Relaxed surfaces of Ta2Ca3O8 (P-1)

Miller indices refer to the conventional cell with roughly a = 6.4 Å, b = 7.6 Å, c = 8.2 Å, alpha = 77.4°, beta = 74.4°, gamma = 72.7°. A slab's termination, or an adsorbate's site, needn't be the most stable one. Unless it was free, the lattice is the bulk crystal's, which may come from another functional.

A (02-1) slab (24 Ca, 64 O and 16 Ta atoms), relaxed in r2SCAN:
104
Lattice="6.3853 0 0 -0.2131 17.9296 0 0 0 26.4385" pbc="T T F"
O 0.03 14.51 7.622
O 0.06 17.552 7.569
O 2.632 15.898 7.861
O 2.917 2.53 8.016
O 6.063 3.577 7.953
O 5.901 6.952 8.023
O 3.365 12.266 7.976
O 3.634 5.23 8.319
Ca 1.084 5.329 8.413
O 4.484 9.116 8.37
Ta 0.778 16.045 8.421
Ca 4.1 17.595 8.43
Ca 1.185 12.731 8.595
Ca 4.264 14.386 8.574
Ca 0.934 1.526 8.653
Ta 4.148 6.985 8.736
Ta 4.433 3.234 8.797
Ca 0.556 8.932 8.779
O 2.248 7.425 9.001
Ta 4.036 10.855 8.995
O 5.743 11.619 9.242
O 2.133 10.451 9.443
O 5.06 1.561 9.454
O 5.419 16.135 9.562
O 1.834 17.531 9.838
O 1.385 14.587 9.883
O 4.57 6.854 10.54
O 4.28 3.905 10.62
O 0.538 5.186 10.714
O 1.164 1.8 10.966
O 4.037 10.702 11.002
O 3.825 13.87 10.982
O 0.619 9.27 11.101
Ca 1.931 6.936 11.417
O 1.489 12.215 11.376
Ta 2.112 10.382 11.502
Ca 5.493 12.454 11.602
Ta 2.016 14.288 11.609
Ta 1.928 0.12 11.664
Ca 5.458 1.704 11.766
Ta 5.271 5.243 11.819
Ca 4.997 15.895 11.755
Ca 2.218 3.503 11.854
Ca 5.094 8.638 11.944
O 2.537 16.112 12.063
O 3.357 1.232 12.276
O 2.895 8.738 12.296
O -0.031 17.658 12.316
O 0.187 14.344 12.389
O 3.459 5.522 12.597
O 5.753 3.787 12.88
O 6.166 6.66 12.893
O 2.172 10.899 13.545
O 2.584 13.772 13.559
O 4.878 12.037 13.842
O 1.766 3.215 14.05
O 5.442 8.821 14.142
O 1.77 17.83 14.123
O 4.981 16.327 14.163
O 5.801 1.447 14.376
Ca 3.244 8.921 14.494
Ta 3.066 12.316 14.619
Ca 6.119 14.055 14.584
Ca 3.341 1.664 14.683
Ca 2.879 15.855 14.672
Ta 6.322 3.271 14.829
Ca 2.845 5.105 14.836
Ta 0.024 17.439 14.774
Ta 6.225 7.176 14.937
Ca 0.022 10.623 15.021
O 0.463 5.343 15.062
O 1.333 8.289 15.337
O 4.301 6.857 15.436
O 4.512 3.689 15.456
O 0.788 15.759 15.473
O 1.414 12.373 15.725
O 4.058 13.653 15.819
O 3.768 10.705 15.898
O 0.118 0.028 16.601
O 0.567 2.972 16.556
O 2.919 1.424 16.876
O 6.204 7.107 16.995
O 3.278 15.998 16.984
O 2.595 5.94 17.197
Ta 4.301 6.704 17.443
O 6.089 10.134 17.438
Ta 3.905 14.325 17.641
Ca 1.396 8.627 17.659
Ta 4.189 10.574 17.703
Ca 0.768 4.827 17.843
Ca 1.019 16.033 17.786
Ca 4.074 3.172 17.865
Ta 1.174 1.514 18.018
Ca 0.868 12.23 18.026
Ca 4.024 17.894 18.009
O 3.853 8.443 18.068
O 4.703 12.329 18.12
O 2.436 10.607 18.416
O 5.42 15.029 18.422
O 4.973 5.293 18.463
O 2.275 13.982 18.486
O 5.706 1.661 18.577
O 1.922 3.049 18.817
O 1.892 0.007 18.87

A (122) slab (24 Ca, 64 O and 16 Ta atoms), relaxed in r2SCAN:
104
Lattice="9.6488 0 0 4.3716 11.9675 0 0 0 26.4794" pbc="T T F"
O 13.78 11.89 7.476
O 7.007 10.861 7.588
O 4.695 9.003 7.823
O 2.245 2.929 7.895
O 8.322 3.913 8.077
O 8.325 7.168 8.133
O 10.766 9.521 8.129
O 10.84 5.472 8.318
Ca 3.362 0.94 8.381
Ta 5.282 10.752 8.353
Ca 9.761 1.977 8.52
O 3.927 6.058 8.456
Ca 5.956 7.276 8.484
Ca 12.346 8.212 8.569
Ca 8.655 9.504 8.598
O 4.786 3.348 8.695
Ta 2.86 4.509 8.699
Ca 11.539 11.449 8.684
Ta 8.939 5.572 8.797
O 7.428 1.73 9.154
Ta 6.585 3.415 9.229
O 1.528 0.361 9.512
O 6.942 5.348 9.547
O 9.229 11.634 9.488
O 13.425 10.606 9.836
O 6.421 8.997 9.949
O 2.617 4.33 10.536
O 9.451 5.599 10.611
O 9.875 2.759 10.794
O 12.018 8.568 11.026
O 6.418 3.239 11.076
O 8.828 9.484 11.08
O 11.207 11.428 11.319
Ta 9.23 11.394 11.366
O 4.137 1.133 11.635
Ta 12.91 10.242 11.595
Ca 1.675 0.902 11.657
Ca 7.94 1.647 11.688
Ca 9.996 7.666 11.704
Ta 6.853 9.077 11.805
Ta 10.551 4.229 11.874
Ca 7.108 5.24 11.937
Ca 4.216 3.29 11.967
Ca 3.64 6.891 12.018
O 7.665 7.371 12.114
O 4.798 9.074 12.074
O 7.225 10.958 12.17
O 13.697 11.909 12.42
O 11.3 5.912 12.548
O 4.958 5.254 12.613
O 1.957 3.052 12.958
O 9.014 4.312 12.96
O 12.244 9.887 13.519
O 9.652 11.147 13.522
O 9.957 8.287 13.931
O 6.651 8.945 13.866
O 7.561 2.29 14.059
O 4.383 3.241 14.309
O 6.811 5.125 14.405
O 3.944 6.827 14.365
Ca 7.969 7.308 14.461
Ca 4.501 8.959 14.542
Ca 7.393 10.909 14.513
Ta 10.706 9.97 14.606
Ta 4.756 5.122 14.674
Ca 8.946 0.585 14.791
O 3.101 1.099 14.845
Ca 5.562 1.33 14.822
Ca 11.262 6.533 14.775
Ta 8.348 3.957 14.884
Ta 2.379 2.805 15.114
O 10.051 2.771 15.161
O 2.781 4.715 15.399
O 5.191 10.96 15.403
O 9.24 5.631 15.454
O 11.383 11.44 15.685
O 11.806 8.6 15.868
O 8.992 9.869 15.944
O 5.188 5.202 16.531
O 7.833 3.593 16.643
O 4.667 8.851 16.933
O 5.709 1.87 16.967
O 2.38 2.565 16.991
O 9.458 0.502 17.325
Ta 5.024 10.784 17.251
Ta 12.319 8.627 17.683
Ca 9.719 2.75 17.796
Ta 8.748 9.69 17.78
O 6.823 10.851 17.784
Ca 2.954 4.695 17.882
Ca 8.912 5.987 17.911
Ca 7.125 0.255 17.96
Ca 5.653 6.923 17.996
O 7.682 8.141 18.023
Ca 3.875 1.291 18.099
Ta 6.327 3.447 18.126
O 10.418 8.727 18.162
O 3.284 7.031 18.346
O 10.492 4.678 18.35
O 12.936 10.286 18.402
O 9.364 11.27 18.584
O 6.914 5.196 18.656
O 4.602 3.338 18.891
O 7.478 2.309 19.004

A (100) slab (12 Ca, 32 O and 8 Ta atoms), relaxed in r2SCAN:
52
Lattice="7.4211 0 0 1.7723 7.8225 0 0 0 26.5498" pbc="T T F"
O 3.481 5.411 7.507
Ca 1.964 7.124 7.875
Ca 5.463 7.495 8.211
O 1.736 0.556 8.593
O 5.792 0.352 8.677
Ta 3.761 4.558 9.153
O 5.544 5.547 9.17
O 5.044 3.01 9.257
O 2.413 3.095 9.321
Ca 7.392 4.171 9.319
O 1.832 5.662 9.476
O 7.443 2.09 10.221
Ta 1.89 1.487 10.321
Ta 5.594 1.458 10.301
O 3.74 0.711 10.376
O 3.662 5.07 11.038
O 7.531 5.025 11.329
Ca 5.666 6.37 11.292
Ta 1.765 6.137 11.379
O 3.08 7.662 11.383
O 7.873 7.638 11.52
O 2.053 2.34 12.064
O 5.462 2.407 12.05
Ca 7.535 3.35 12.806
Ca 3.701 3.629 12.917
O 2.061 5.389 13.082
O 5.353 6.558 13.467
Ca 1.942 0.496 13.633
Ca 5.529 0.775 13.743
O 7.602 1.717 14.499
O 3.59 1.785 14.486
O 6.962 4.309 15.03
O 4.334 4.285 15.167
Ta 5.649 5.81 15.17
O 7.305 6.922 15.221
Ca 1.749 5.577 15.258
O 3.753 6.877 15.512
Ta 3.753 2.638 16.229
Ta 7.469 2.667 16.249
O 1.902 3.414 16.174
O 5.621 2.034 16.329
O 5.583 6.285 17.074
O 3.23 1.029 17.229
Ca 7.444 7.776 17.23
O 0.598 1.114 17.293
O 1.87 6.4 17.38
Ta 3.653 7.389 17.397
O 7.272 3.773 17.873
O 3.906 3.568 17.957
Ca 1.952 4.452 18.339
Ca 5.451 4.823 18.675
O 3.933 6.536 19.042

A (10-2) slab (24 Ca, 64 O and 16 Ta atoms), relaxed in r2SCAN:
104
Lattice="7.4211 0 0 -1.8872 15.9107 0 0 0 27.6367" pbc="T T F"
O 2.576 6.031 7.523
O 5.561 9.971 8.422
O -0.215 12.445 8.361
O 4.062 12.728 8.537
O 4.434 15.895 8.739
O 1.63 3.693 8.909
O -0.091 6.015 8.882
O 5.78 3.624 9.107
Ta 1.893 5.646 9.081
Ca 3.656 2.896 9.177
Ta 5.653 11.668 9.15
Ca -0.052 14.566 9.165
Ca 0.058 2.119 9.263
Ca -0.189 8.481 9.589
Ca 3.819 8.816 9.62
Ca 1.783 11.828 9.558
Ta 3.953 14.413 9.698
Ta 5.726 5.437 9.75
O 1.926 7.56 9.821
O 3.736 5.128 9.935
O 2.014 13.971 9.902
O 5.351 7.348 9.987
O 5.662 13.628 10.26
O 1.674 0.506 10.398
O -0.436 10.983 10.525
O 4.184 11.02 10.507
O 3.589 2.176 11.27
O 0.199 2.366 11.478
O 6.154 5.289 11.541
O 3.814 15.126 11.456
O 1.319 5.205 11.563
O 1.878 10.999 11.783
O 0.062 8.769 11.997
O 3.662 8.836 11.96
Ta 1.978 1.364 12.076
Ca 3.679 4.27 12.194
Ca 1.922 7.394 12.167
Ca 5.524 1.257 12.378
Ca 5.481 7.543 12.367
Ta 0.04 10.716 12.42
Ta 3.746 10.736 12.418
Ta 0.147 4.049 12.542
Ca 1.994 13.952 12.476
Ca 5.604 14.064 12.517
O 3.837 12.645 12.818
O 0.002 12.669 12.813
O 5.607 10.475 13.045
O 1.883 3.045 13.149
O 5.741 3.356 13.063
O 3.311 0.368 13.213
O 0.69 0.368 13.272
O 3.652 6.171 13.326
O 0.218 4.7 14.311
O 0.559 10.503 14.424
O 3.18 10.504 14.364
O 1.987 7.826 14.488
O 5.684 0.396 14.591
O 5.55 7.515 14.573
O 1.981 14.113 14.823
O 5.567 14.138 14.818
Ta 3.723 6.822 15.095
Ca 3.8 12.718 15.119
Ta 0.125 0.136 15.218
Ta 3.83 0.155 15.217
Ca -0.011 12.83 15.16
Ca 5.81 3.328 15.269
Ca 5.767 9.615 15.259
Ca 0.191 6.602 15.443
Ca 1.948 3.478 15.47
O 3.808 2.102 15.639
Ta 1.892 9.507 15.56
O 0.208 2.036 15.677
O 0.105 15.783 15.854
O 5.137 5.583 16.095
O 2.551 5.667 16.074
O 3.671 8.505 16.159
O 5.589 11.656 16.181
O 0.281 8.695 16.366
O 2.419 15.799 17.112
O 5.22 15.762 17.129
O 2.196 10.365 17.239
O 3.742 13.154 17.377
O 5.94 3.523 17.65
O 0.135 5.744 17.702
O -0.031 12.811 17.735
O 1.944 3.311 17.816
Ta 5.565 5.434 17.887
Ta 5.451 12.369 17.938
Ca 0.052 2.055 18.017
Ca 4.06 2.39 18.048
Ca 0.2 14.954 18.078
Ca 3.812 8.752 18.373
O 5.511 7.248 18.53
Ca 0.214 7.975 18.459
Ca 2.035 12.216 18.471
Ta 3.75 15.114 18.487
Ta 1.977 5.225 18.555
O 2.24 7.178 18.727
O 3.961 4.857 18.755
O 4.97 10.887 18.897
O 5.341 14.054 19.1
O 5.73 0.9 19.215
O 2.198 14.337 19.276
O 1.294 4.84 20.113
